Relaxed structures from a DFT study of interstitial H near the interface of amorphous Al2O3 on bixbyite In2O3(001)

They can include metastable forms and reference structures, such as a clean host or a free molecule. Learned potentials proposed many of the starting structures, and made any amorphous part.

A periodic cell (Al88HIn96O276, charge +1), relaxed in HSE06:
461
Lattice="10.1571 10.1571 0 -10.1571 10.1571 0 0 0 26.5713" pbc="T T T"
O -0.585 3.252 0.001
O -8.565 11.379 0.018
O -3.747 4.014 0.159
O -3.699 14.165 0.182
O 1.95 4.502 0.264
O 1.947 14.628 0.261
O -6.272 9.525 0.408
O 3.869 9.52 0.356
In -7.446 7.826 1.029
In 2.687 7.799 0.956
In -2.299 2.714 1.126
In 0.095 4.963 1.107
In 0.219 9.865 1.075
In -2.271 12.864 1.127
In 0.096 15.114 1.121
In 0.211 20.029 1.108
In -2.525 7.782 1.163
In 7.617 7.77 1.155
In 5.295 10.749 1.248
In 2.716 2.817 1.275
In -4.774 5.458 1.313
In 5.367 5.452 1.278
In -4.843 10.76 1.278
In 2.712 12.941 1.265
O -0.855 1.266 2.111
O 1.206 6.454 2.144
O -3.827 9.111 2.144
O 6.319 9.112 2.131
O -0.831 11.423 2.1
O 1.221 16.603 2.15
O 4.191 14.221 2.244
O 4.017 6.816 2.329
O -5.958 14.228 2.256
O -6.126 6.811 2.368
O -8.441 9.193 2.436
O 1.721 9.196 2.407
O -1.427 4.149 2.486
O -3.336 6.37 2.542
O -1.068 8.691 2.479
O -1.41 14.307 2.49
O -3.349 16.518 2.532
O -1.073 18.838 2.48
O -6.486 11.523 2.573
O 3.668 11.511 2.555
O -3.644 11.909 2.646
O 6.493 11.908 2.628
O 1.363 3.664 2.697
O 1.37 13.808 2.688
In 2.661 5.269 3.331
In -2.321 10.298 3.341
In 7.82 10.299 3.336
In 2.662 15.411 3.342
In -0.182 2.69 3.697
In -4.617 7.789 3.695
In 0.487 7.775 3.656
In 5.527 7.782 3.675
In -0.173 12.845 3.701
In 0.483 17.927 3.667
In -5.238 12.856 3.784
In 4.917 12.851 3.776
In -7.484 10.333 4.018
In 2.669 10.323 4.002
In -2.358 5.238 4.08
In -2.363 15.395 4.074
O 1.348 1.714 4.841
O -1.045 6.822 4.808
O -6.147 8.742 4.769
O 4.006 8.738 4.758
O 1.356 11.869 4.839
O -3.71 13.853 4.833
O 6.444 13.852 4.832
O -1.047 16.974 4.807
O 3.658 4.151 4.92
O 1.73 6.375 4.883
O -3.359 9.205 4.866
O 6.791 9.201 4.854
O -1.402 11.444 4.871
O 8.745 11.443 4.872
O 3.662 14.302 4.92
O 1.73 16.528 4.888
O -3.833 6.449 5.244
O 6.32 6.451 5.235
O -8.9 9.122 5.215
O 1.256 9.123 5.205
O -0.952 4.045 5.266
O -6.057 11.506 5.294
O 4.101 11.502 5.279
O -0.949 14.202 5.264
In 0.153 0.505 6.229
In -2.382 2.705 6.238
In 2.684 2.716 6.239
In 0.159 5.598 6.229
In -7.483 7.787 6.227
In -2.399 7.788 6.222
In 2.672 7.788 6.221
In 7.755 7.789 6.215
In -4.929 9.976 6.224
In 5.228 9.976 6.213
In 0.158 10.66 6.229
In -2.378 12.864 6.238
In 2.689 12.868 6.238
In -4.936 15.071 6.248
In 0.158 15.751 6.233
In 5.222 15.068 6.253
O 1.265 4.057 7.209
O -6.062 6.446 7.205
O 4.093 6.449 7.196
O -0.972 9.126 7.176
O -3.812 11.526 7.177
O 6.34 11.526 7.18
O 1.271 14.213 7.21
O -0.975 19.285 7.175
O 3.641 9.214 7.542
O -1.042 1.732 7.638
O -3.362 4.13 7.561
O -1.428 6.365 7.557
O 1.333 6.824 7.645
O -3.752 8.758 7.628
O 6.407 8.762 7.619
O -6.516 9.21 7.552
O -8.444 11.445 7.588
O 1.717 11.446 7.586
O -1.037 11.887 7.636
O -3.362 14.289 7.553
O -1.426 16.527 7.55
O 1.336 16.98 7.649
O -6.134 13.834 7.677
O 4.026 13.83 7.678
In 2.676 5.248 8.434
In -2.401 10.328 8.399
In 7.753 10.33 8.401
In 2.68 15.405 8.44
In 4.861 7.8 8.746
In 0.492 2.706 8.765
In -5.299 7.797 8.76
In -0.213 7.785 8.763
In -4.592 12.863 8.769
In 0.498 12.865 8.765
In 5.569 12.864 8.777
In -0.21 17.947 8.76
In -2.394 5.248 9.096
In -7.491 10.32 9.111
In 2.673 10.327 9.108
In -2.388 15.408 9.086
O -3.753 6.819 9.835
O 6.412 6.826 9.819
O -1.05 3.664 9.868
O 1.322 8.763 9.882
O -1.44 9.209 9.927
O 8.721 9.216 9.927
O -3.373 11.443 9.923
O 6.788 11.445 9.932
O -6.149 11.886 9.923
O 4.013 11.892 9.93
O -1.043 13.829 9.851
O 1.322 18.913 9.897
O 1.701 4.128 9.981
O 3.629 6.39 9.95
O 1.709 14.287 9.986
O 3.629 16.54 9.97
O -3.799 4.064 10.305
O -0.973 6.433 10.328
O -6.088 9.147 10.32
O 4.078 9.154 10.309
O -3.799 14.226 10.286
O -0.962 16.596 10.321
O 1.241 1.36 10.353
O 1.247 11.522 10.355
In -2.381 2.711 11.278
In 2.666 2.681 11.336
In 0.129 4.877 11.3
In -4.921 5.599 11.283
In 5.239 5.607 11.258
In -7.488 7.811 11.31
In -2.444 7.788 11.271
In 2.672 7.82 11.288
In 7.724 7.793 11.261
In 0.108 9.995 11.293
In -4.971 10.687 11.308
In 5.192 10.687 11.314
In 2.677 12.841 11.345
In -2.383 12.872 11.254
In 0.14 15.044 11.3
In 0.111 20.151 11.305
O -3.882 9.134 12.211
O 6.286 9.135 12.209
O -6.035 14.196 12.156
O 4.127 14.19 12.198
O 1.227 6.424 12.334
O -0.989 1.367 12.377
O -1 11.52 12.36
O 1.231 16.577 12.373
O -1.409 4.114 12.632
O -3.372 6.36 12.598
O -1.078 8.77 12.626
O 1.662 9.181 12.649
O -3.75 11.97 12.599
O 6.414 11.958 12.623
O -1.418 14.275 12.591
O -3.365 16.523 12.571
O -1.07 18.923 12.633
O -6.145 6.86 12.69
O 4.015 6.867 12.658
O -8.497 9.179 12.668
O 1.354 3.648 12.754
O -6.557 11.464 12.831
O 3.614 11.456 12.834
O 1.367 13.805 12.757
In 2.729 5.275 13.374
In -2.507 10.282 13.41
In 7.666 10.28 13.421
In 2.738 15.415 13.422
In 0.371 7.734 13.771
In -5.252 12.898 13.808
In 4.913 12.867 13.849
In 0.377 17.897 13.808
In -0.17 2.718 13.908
In -4.652 7.729 13.915
In 5.511 7.74 13.888
In -0.181 12.871 13.87
In -2.303 5.288 14.145
In -2.296 15.468 14.114
In -7.61 10.21 14.268
In 2.555 10.195 14.262
O 3.862 4.293 14.809
O -1.251 6.959 14.845
O -3.195 8.941 14.859
O 6.953 8.961 14.869
O 3.918 14.452 14.867
O -1.268 17.144 14.855
O -6.009 9.037 14.971
O 4.156 9.008 14.954
O 1.023 11.542 15.05
O 1.039 1.38 15.074
O -3.462 3.542 15.061
O -4.388 11.392 15.13
O -3.456 13.719 15.054
O 2.087 6.245 15.242
O 6.107 6.154 15.205
O -1.517 11.264 15.192
O 8.666 11.256 15.204
O 5.795 11.382 15.195
O -0.782 14.361 15.215
O -0.84 4.131 15.328
O -4.026 6.142 15.26
O 2.121 16.383 15.282
O 1.081 8.866 15.427
O 1.119 19.026 15.467
Al -2.952 12.137 15.752
Al 7.243 12.139 15.782
Al -2.19 8.031 15.914
Al 7.958 8.058 15.931
Al 4.783 10.247 16.046
Al -5.399 10.305 16.034
Al -0.031 0.142 16.085
Al -0.058 10.292 16.062
Al -4.216 4.691 16.201
O -6.831 11.314 16.238
O 3.324 11.259 16.154
Al -4.225 14.889 16.172
Al 3.015 4.908 16.275
Al 3.074 15.087 16.328
O 1.576 3.833 16.407
O 1.622 14.003 16.456
Al 1.625 7.281 16.648
Al 0.046 14.907 16.64
Al 1.894 2.056 16.721
Al 0.025 4.741 16.714
Al 1.912 12.171 16.663
Al 1.704 17.427 16.697
O -1.056 9.015 16.892
O -1.035 19.182 16.905
O -5.577 14.23 17.112
O 0.069 6.475 17.202
O 4.611 14.214 17.2
O 0.133 16.614 17.18
O -3.137 7.603 17.35
O -2.817 15.049 17.346
O -2.747 4.825 17.352
O 7.022 7.612 17.351
O 0.63 1.024 17.531
O -4.573 9.944 17.521
O 0.627 11.155 17.496
O -2.973 12.201 17.519
O 2.805 6.1 17.627
O 5.528 9.889 17.583
O 7.277 12.193 17.554
O 3.072 16.387 17.61
O 1.407 8.467 18.026
O -0.563 13.868 18.028
O 1.435 18.569 18.105
O -0.423 3.906 18.309
Al -0.363 8.058 18.323
Al -2.293 13.631 18.308
Al -0.334 18.251 18.329
Al -2.194 3.457 18.397
Al -2.712 6.259 18.354
O 2.416 12.749 18.409
Al -2.631 16.464 18.371
O 2.425 2.738 18.466
Al -4.314 8.411 18.456
Al 5.822 8.292 18.575
Al -6.018 13.339 18.554
Al 4.068 13.32 18.601
Al -3.682 10.99 18.717
Al 6.475 10.962 18.706
O 4.116 7.955 18.955
O -5.973 8.167 19.016
Al 0.884 13.496 19.037
O -4.242 6.387 19.193
Al 0.742 10.721 19.226
Al 1.074 3.56 19.345
Al -6.262 6.349 19.297
Al 2.574 8.658 19.33
Al -9.423 10.822 19.273
Al 3.328 6.185 19.379
O 6.189 6.597 19.415
O -1.417 6.896 19.422
Al -7.596 8.646 19.418
O -5.188 11.947 19.387
O 4.98 11.959 19.405
O -1.299 17.084 19.412
O 4.27 4.552 19.647
O -3.363 9.394 19.568
O -0.469 9.436 19.593
O 6.778 9.408 19.601
O -0.449 19.656 19.604
O -3.253 3.903 19.727
O -3.257 14.045 19.699
O 4.027 14.675 19.742
O 1.217 14.967 19.721
O 2.44 10.347 19.783
O -7.756 10.358 19.822
O -2.479 11.579 20.047
O 7.706 11.588 20.031
O 0.224 12.206 20.071
O 0.286 2.165 20.161
O 1.872 4.845 20.247
O 2.091 7.286 20.293
O 2.318 17.334 20.405
Al -1.947 9.81 20.642
Al -4.239 15.458 20.588
Al -4.136 5.31 20.671
Al 8.217 9.828 20.651
Al 3.95 11.106 20.78
Al -6.25 11.156 20.796
Al -3.704 12.723 20.918
Al 6.519 12.693 20.921
Al 1.416 15.927 21.062
O 4.267 6.25 21.216
O -5.596 6.345 21.221
Al -1.638 16.938 21.213
Al -1.552 6.789 21.252
Al 3.674 4.232 21.408
Al -0.956 12.393 21.465
O -7.068 12.63 21.512
Al 3.785 14.269 21.465
Al -0.869 2.252 21.571
Al 1.69 6.149 21.647
O 3.136 12.567 21.565
O -2.781 5.67 21.73
O -4.64 11.386 21.747
O 5.559 11.372 21.748
O -2.861 15.816 21.72
O -2.283 8.357 21.789
O 7.879 8.367 21.788
O -6.401 9.511 21.801
O 3.759 9.494 21.799
O -4.726 14.101 21.783
O 5.497 14.09 21.812
O -0.096 16.325 21.931
O -0.078 6.12 21.998
O -1.003 10.675 21.993
O 9.188 10.679 22.021
O -2.375 2.937 22.11
Al -6.078 7.74 22.147
O -2.426 13.087 22.096
Al 3.998 7.71 22.206
O 2.354 14.879 22.253
O 0.097 13.554 22.378
H 1.744 17.843 22.398
O 0.161 3.38 22.505
O 2.489 4.671 22.687
Al 1.74 12.983 22.7
Al 1.838 2.85 22.825
O 2.41 7.353 22.867
O 1.474 11.135 22.938
O -8.631 11.115 22.962
O 2.487 17.745 22.999
Al -3.164 4.206 23.138
Al -3.189 14.405 23.076
Al 2.936 10.18 23.205
Al 6.947 8.316 23.344
Al -7.186 10.138 23.271
Al -0.124 15.141 23.35
Al 0.024 0.105 23.423
Al -0.158 4.957 23.404
Al -3.202 8.319 23.359
Al -0.017 10.252 23.391
O 5.24 7.729 23.488
O -4.929 7.757 23.524
Al -4.407 11.371 23.487
Al 5.74 11.352 23.493
O 0.123 8.599 23.961
O -3.234 10.044 23.985
O 6.913 10.038 23.995
O 0.16 18.754 23.983
O 4.114 11.106 24.127
O -1.659 14.89 24.122
O -1.686 4.693 24.179
O -3.991 5.399 24.182
O -6.01 11.08 24.162
O -3.97 12.908 24.183
O 6.18 12.9 24.177
O -3.989 15.55 24.188
O -2.187 7.414 24.448
O -2.183 17.586 24.438
Al 1.78 7.721 24.547
O 1.592 13.421 24.469
O 0.945 16.078 24.508
O 1.659 3.16 24.603
O 0.885 5.887 24.562
O 2.514 9.372 24.656
Al 1.784 17.941 24.724
O -0.649 1.08 24.798
O -7.67 9.437 24.771
O -0.663 11.254 24.767
Al -5.295 6.374 24.901
Al 4.858 6.356 24.905
O 4.067 14.757 25.127
Al 2.34 4.88 25.162
Al 2.308 15.064 25.197
Al -2.614 15.998 25.233
O 4.123 4.604 25.289
Al -2.63 5.844 25.26
Al -0.684 7.816 25.409
Al -2.216 10.542 25.383
Al 7.94 10.533 25.39
Al -0.702 17.976 25.416
O 3.161 6.832 25.466
Al 0.474 12.476 25.535
O 3.178 17.007 25.527
Al 0.479 2.286 25.608
Al -4.872 13.45 25.59
Al 5.238 13.466 25.556
Al 3.232 10.663 25.748
Al -6.905 10.696 25.813
O -4.117 6.722 26.304
O 6.053 6.734 26.296
O 0.901 8.108 26.33
O -1.521 9.185 26.321
O 8.637 9.182 26.33
O 4.213 12.207 26.427
O 0.89 18.239 26.371
O -3.197 11.344 26.537
O 6.955 11.341 26.532
O 1.603 11.395 26.483
O -5.929 12.202 26.462
O -1.337 16.529 26.534
O -1.348 6.377 26.551
O -0.565 13.418 26.552

A periodic cell (Al88HIn96O276, net moment 1 μB), relaxed in HSE06:
461
Lattice="10.1571 10.1571 0 -10.1571 10.1571 0 0 0 26.5713" pbc="T T T"
O -0.575 13.384 -0.002
O -3.715 3.993 0.176
O -3.714 14.152 0.174
O 1.949 4.506 0.269
O 1.945 14.649 0.261
O -6.289 9.49 0.36
O 3.87 9.49 0.363
In -7.478 7.782 0.958
In 2.676 7.784 0.958
In -2.287 2.689 1.123
In 0.083 4.951 1.09
In 0.209 9.842 1.081
In -2.289 12.848 1.125
In 0.086 15.107 1.092
In 0.211 19.999 1.081
In 2.708 2.793 1.243
In -2.546 7.762 1.151
In 7.609 7.761 1.155
In 2.711 12.949 1.247
In -4.801 5.437 1.274
In 5.352 5.438 1.273
In -4.87 10.734 1.252
In 5.291 10.733 1.252
O -0.846 1.243 2.106
O 1.19 6.434 2.147
O -3.846 9.097 2.135
O 6.311 9.096 2.137
O -0.848 11.402 2.106
O 1.194 16.588 2.147
O -5.969 14.206 2.244
O 4.19 14.206 2.245
O -6.151 6.797 2.333
O 4.004 6.798 2.332
O -8.444 9.172 2.419
O 1.712 9.174 2.419
O -1.42 4.134 2.485
O -3.361 6.348 2.53
O -1.084 8.669 2.479
O -1.42 14.292 2.487
O -3.364 16.504 2.531
O -1.083 18.825 2.48
O -6.498 11.503 2.555
O 3.662 11.502 2.556
O -3.664 11.89 2.633
O 6.496 11.889 2.632
O 1.368 3.633 2.686
O 1.368 13.791 2.687
In 2.648 5.247 3.321
In -2.336 10.286 3.332
In 7.822 10.285 3.333
In 2.65 15.404 3.323
In -0.181 2.676 3.689
In -4.636 7.769 3.673
In 0.479 7.763 3.655
In 5.519 7.768 3.674
In -0.181 12.834 3.69
In 0.48 17.918 3.654
In -5.246 12.841 3.769
In 4.913 12.84 3.77
In -7.494 10.316 3.998
In 2.663 10.316 3.999
In -2.365 5.228 4.066
In -2.366 15.385 4.067
O 1.347 1.703 4.84
O -1.051 6.81 4.807
O -6.152 8.73 4.76
O 4.004 8.729 4.761
O 1.347 11.861 4.84
O -3.718 13.841 4.83
O 6.44 13.841 4.83
O -1.051 16.967 4.807
O 3.655 4.14 4.914
O 1.728 6.362 4.882
O -3.369 9.193 4.857
O 6.788 9.192 4.857
O -1.413 11.434 4.871
O 8.744 11.434 4.871
O 3.656 14.297 4.915
O 1.728 16.519 4.883
O -3.838 6.441 5.236
O 6.319 6.441 5.237
O -8.905 9.114 5.209
O 1.252 9.114 5.21
O -0.954 4.037 5.261
O -6.061 11.495 5.281
O 4.097 11.495 5.282
O -0.954 14.194 5.262
In 0.153 0.499 6.227
In -2.382 2.7 6.234
In 2.684 2.708 6.232
In 0.156 5.59 6.226
In -7.486 7.781 6.219
In -2.404 7.783 6.213
In 2.671 7.78 6.219
In 7.753 7.783 6.214
In -4.931 9.97 6.212
In 5.227 9.97 6.213
In 0.153 10.656 6.227
In -2.382 12.857 6.233
In 2.685 12.865 6.233
In -4.94 15.061 6.244
In 5.218 15.061 6.244
In 0.156 15.747 6.227
O 1.268 4.053 7.208
O -6.063 6.443 7.199
O 4.094 6.443 7.199
O -0.977 9.124 7.175
O -3.817 11.522 7.182
O 6.34 11.522 7.182
O 1.268 14.21 7.208
O -0.977 19.281 7.176
O -6.516 9.208 7.545
O 3.641 9.207 7.545
O -1.04 1.73 7.639
O -3.361 4.128 7.558
O -1.426 6.366 7.554
O 1.334 6.82 7.646
O -3.751 8.757 7.622
O 6.407 8.757 7.622
O -8.442 11.443 7.587
O 1.715 11.443 7.587
O -1.04 11.887 7.639
O -3.362 14.285 7.558
O -1.426 16.523 7.555
O 1.334 16.977 7.646
O -6.132 13.827 7.676
O 4.025 13.827 7.676
In 2.68 5.248 8.436
In -2.405 10.328 8.402
In 7.753 10.328 8.402
In 2.681 15.405 8.436
In 0.497 2.708 8.765
In -5.297 7.799 8.752
In -0.209 7.789 8.761
In 4.86 7.798 8.752
In -4.586 12.866 8.777
In 0.497 12.865 8.765
In 5.571 12.866 8.777
In -0.209 17.946 8.761
In -2.389 5.251 9.092
In -7.481 10.327 9.108
In 2.676 10.327 9.108
In -2.389 15.408 9.092
O -3.745 6.829 9.832
O 6.412 6.829 9.833
O -1.043 3.67 9.867
O 1.326 8.764 9.887
O -1.435 9.217 9.927
O 8.723 9.217 9.927
O -3.366 11.449 9.937
O 6.791 11.449 9.937
O -6.141 11.892 9.93
O 4.016 11.892 9.93
O -1.043 13.827 9.868
O 1.326 18.921 9.888
O 1.708 4.132 9.98
O 3.632 6.393 9.96
O 1.708 14.29 9.98
O 3.632 16.55 9.961
O -3.789 4.072 10.299
O -0.967 6.439 10.326
O -6.074 9.159 10.314
O 4.083 9.159 10.314
O -3.789 14.229 10.3
O -0.967 16.596 10.326
O 1.252 1.368 10.354
O 1.252 11.525 10.354
In -2.378 2.72 11.279
In 2.679 2.689 11.344
In 0.137 4.886 11.3
In -4.911 5.613 11.277
In 5.246 5.612 11.276
In -7.476 7.827 11.301
In -2.435 7.799 11.272
In 2.68 7.827 11.3
In 7.723 7.799 11.272
In 0.117 10.005 11.299
In -4.964 10.696 11.323
In 5.193 10.696 11.323
In 2.679 12.846 11.344
In -2.378 12.877 11.279
In 0.137 15.043 11.3
In 0.117 20.162 11.3
O -3.868 9.147 12.221
O 6.289 9.146 12.22
O -6.025 14.202 12.165
O 4.132 14.203 12.165
O 1.233 6.433 12.346
O 1.234 16.591 12.347
O -0.986 1.376 12.373
O -0.986 11.533 12.373
O -1.406 4.126 12.632
O -3.36 6.375 12.596
O -1.065 8.778 12.625
O -3.741 11.976 12.631
O 6.416 11.975 12.63
O -1.406 14.283 12.632
O -3.36 16.531 12.596
O -1.065 18.935 12.626
O 1.353 3.655 12.743
O -6.131 6.879 12.679
O 4.026 6.879 12.679
O -8.48 9.196 12.656
O 1.677 9.196 12.655
O 1.353 13.813 12.743
O -6.537 11.469 12.84
O 3.619 11.469 12.84
In 2.734 5.275 13.381
In -2.486 10.292 13.427
In 7.671 10.292 13.426
In 2.734 15.432 13.381
In 0.387 7.755 13.784
In 0.387 17.912 13.786
In -0.166 2.731 13.909
In -4.639 7.748 13.923
In 5.518 7.748 13.922
In -5.24 12.892 13.856
In -0.166 12.889 13.91
In 4.917 12.891 13.855
In -2.288 5.314 14.142
In -2.288 15.471 14.143
In -7.593 10.218 14.278
In 2.563 10.218 14.277
O 3.817 4.246 14.807
O 3.817 14.403 14.807
O -1.243 6.987 14.851
O -3.173 8.956 14.871
O 6.983 8.956 14.871
O -1.243 17.144 14.851
O -5.988 9.052 14.978
O 4.168 9.051 14.977
O 1.056 1.405 15.068
O -3.443 3.572 15.083
O 1.055 11.562 15.069
O -3.442 13.73 15.085
O -4.042 6.145 15.243
O 6.116 6.147 15.244
O 2.141 6.276 15.248
O -1.484 11.282 15.198
O 8.673 11.282 15.196
O -4.359 11.405 15.206
O 5.797 11.404 15.205
O 2.142 16.433 15.249
O -0.818 4.162 15.321
O -0.818 14.32 15.322
O 1.102 8.897 15.429
O 1.104 19.053 15.431
Al -2.907 12.16 15.788
Al 7.249 12.16 15.786
Al -2.157 8.067 15.941
Al 7.998 8.067 15.94
Al -0.018 0.17 16.083
Al -5.378 10.292 16.084
Al -0.018 10.326 16.084
Al 4.779 10.291 16.083
Al -4.131 4.741 16.25
O -6.82 11.311 16.246
O 3.336 11.31 16.245
Al 3.05 4.923 16.279
Al -4.131 14.899 16.251
Al 3.051 15.08 16.28
O 1.595 3.86 16.411
O 1.597 14.017 16.412
Al 1.916 2.082 16.716
Al 0.048 4.765 16.712
Al 1.663 7.287 16.664
Al 1.915 12.238 16.716
Al 0.05 14.923 16.711
Al 1.665 17.445 16.665
O -1.018 9.056 16.913
O -1.018 19.214 16.909
O -5.529 14.253 17.117
O 4.629 14.252 17.117
O 0.101 6.496 17.186
O 0.103 16.654 17.186
O -2.7 4.875 17.392
O -3.091 7.603 17.357
O 7.068 7.605 17.358
O -2.7 15.034 17.393
O 0.638 1.068 17.522
O 0.638 11.223 17.523
O 2.844 6.112 17.636
O -4.584 9.896 17.583
O 5.572 9.894 17.582
O -2.856 12.217 17.557
O 7.298 12.217 17.554
O 2.849 16.272 17.637
O 1.46 8.488 18.021
O 1.458 18.645 18.025
O -0.398 3.931 18.308
O -0.397 14.089 18.308
Al -2.164 3.472 18.41
Al -2.566 6.319 18.399
Al -0.297 8.136 18.354
Al -2.162 13.632 18.409
Al -2.563 16.479 18.401
Al -0.3 18.296 18.35
O 2.452 2.771 18.46
O 2.452 12.926 18.459
Al -4.3 8.297 18.574
Al 5.855 8.295 18.576
Al -5.987 13.359 18.558
Al 4.169 13.357 18.556
Al -3.649 10.971 18.718
Al 6.505 10.972 18.716
O -6.013 7.992 18.971
O 4.143 7.987 18.97
Al 1.096 3.587 19.342
Al -7.556 8.708 19.347
Al 2.601 8.707 19.345
Al -9.396 10.862 19.263
Al 0.763 10.858 19.264
Al 1.095 13.74 19.341
Al 3.354 6.214 19.392
O -3.947 6.593 19.397
O 6.215 6.595 19.401
O -1.256 6.954 19.446
O -5.147 11.972 19.38
O 5.007 11.969 19.378
Al 3.371 16.375 19.39
O -1.252 17.113 19.447
O -3.336 9.408 19.595
O 6.814 9.41 19.599
O -0.417 9.537 19.6
O -0.427 19.703 19.59
O -3.222 3.909 19.722
O 4.29 4.565 19.655
O -3.22 14.064 19.724
O 4.29 14.72 19.654
O -7.697 10.417 19.759
O 2.46 10.414 19.762
O -2.441 11.601 20.046
O 7.712 11.604 20.039
O 0.302 2.192 20.159
O 1.881 4.881 20.239
O 0.301 12.345 20.157
O 1.881 15.026 20.246
O 2.118 7.324 20.304
O 2.124 17.472 20.302
Al -4.21 5.316 20.597
Al -4.209 15.473 20.596
Al -1.916 9.834 20.654
Al 8.235 9.84 20.655
Al -6.224 11.178 20.776
Al 3.935 11.172 20.775
Al -3.666 12.727 20.919
Al 6.492 12.728 20.918
O -5.863 6.264 21.211
O 4.291 6.263 21.213
Al -1.587 6.786 21.252
Al -1.585 16.943 21.252
Al 3.695 4.247 21.413
Al 3.693 14.395 21.411
O -7.056 12.641 21.51
O 3.102 12.633 21.509
Al -0.891 2.275 21.557
Al 1.671 6.165 21.636
Al -0.895 12.422 21.552
Al 1.675 16.307 21.636
O -2.844 5.681 21.734
O -4.624 11.39 21.738
O 5.536 11.39 21.738
O -2.842 15.837 21.734
H 0.919 19.107 21.695
O -2.256 8.374 21.796
O 7.904 8.375 21.797
O -6.417 9.503 21.781
O 3.745 9.503 21.781
O -4.704 14.108 21.788
O 5.452 14.107 21.787
O -0.097 6.125 21.998
O -0.973 10.694 22.013
O 9.171 10.706 22.015
O -0.095 16.275 21.996
O -2.396 2.953 22.107
O -2.397 13.104 22.11
Al -6.164 7.72 22.196
Al 3.992 7.721 22.193
O 0.149 3.403 22.489
O 0.148 13.547 22.49
O 2.494 4.683 22.677
O 2.496 14.827 22.68
Al 1.827 2.877 22.814
Al 1.825 13.018 22.808
O 2.407 7.355 22.865
O 2.412 17.494 22.87
O 1.501 11.136 22.952
O -8.655 11.164 22.974
Al -3.21 4.246 23.087
Al -3.21 14.401 23.087
Al -7.219 10.169 23.206
Al 2.946 10.163 23.209
Al -3.21 8.31 23.34
Al 6.947 8.308 23.341
Al 0.02 0.08 23.391
Al -0.184 4.965 23.399
Al 0.012 10.248 23.405
Al -0.184 15.114 23.397
O -4.927 7.74 23.484
O 5.229 7.738 23.483
Al -4.423 11.358 23.483
Al 5.737 11.359 23.482
O 0.125 8.59 23.966
O -3.251 10.035 23.982
O 6.905 10.034 23.983
O 0.12 18.74 23.984
O -6.041 11.085 24.132
O 4.118 11.088 24.132
O -1.712 4.699 24.164
O -4.02 5.398 24.18
O -3.992 12.898 24.175
O 6.169 12.899 24.175
O -1.713 14.854 24.164
O -4.021 15.553 24.18
O -2.198 7.412 24.442
O -2.201 17.567 24.446
Al 1.769 7.713 24.543
Al 1.769 17.863 24.549
O 1.639 3.182 24.594
O 0.868 5.891 24.561
O 1.645 13.317 24.589
O 0.873 16.033 24.559
O -7.649 9.356 24.656
O 2.512 9.359 24.662
O -0.66 1.059 24.778
O -0.662 11.223 24.785
Al -5.321 6.356 24.9
Al 4.837 6.357 24.898
Al 2.325 4.881 25.163
Al -2.65 5.838 25.245
Al 2.326 15.021 25.154
Al -2.652 15.991 25.247
O 4.107 4.594 25.295
O 4.107 14.748 25.291
Al -0.693 7.797 25.405
Al -2.226 10.517 25.38
Al 7.935 10.515 25.378
Al -0.698 17.951 25.416
O 3.144 6.819 25.463
O 3.147 16.978 25.468
Al 0.469 2.262 25.572
Al 0.471 12.421 25.582
Al -4.892 13.435 25.585
Al 5.266 13.434 25.584
Al -6.927 10.639 25.755
Al 3.232 10.641 25.758
O -4.124 6.724 26.297
O 6.031 6.724 26.297
O 0.89 8.093 26.338
O -1.534 9.164 26.323
O 8.622 9.163 26.328
O 0.89 18.243 26.342
O -5.941 12.172 26.441
O 4.217 12.171 26.442
O -1.359 6.36 26.544
O -8.564 11.342 26.529
O -3.207 11.325 26.531
O 1.592 11.341 26.536
O 6.953 11.324 26.529
O -1.36 16.514 26.546
O -0.572 3.224 26.568
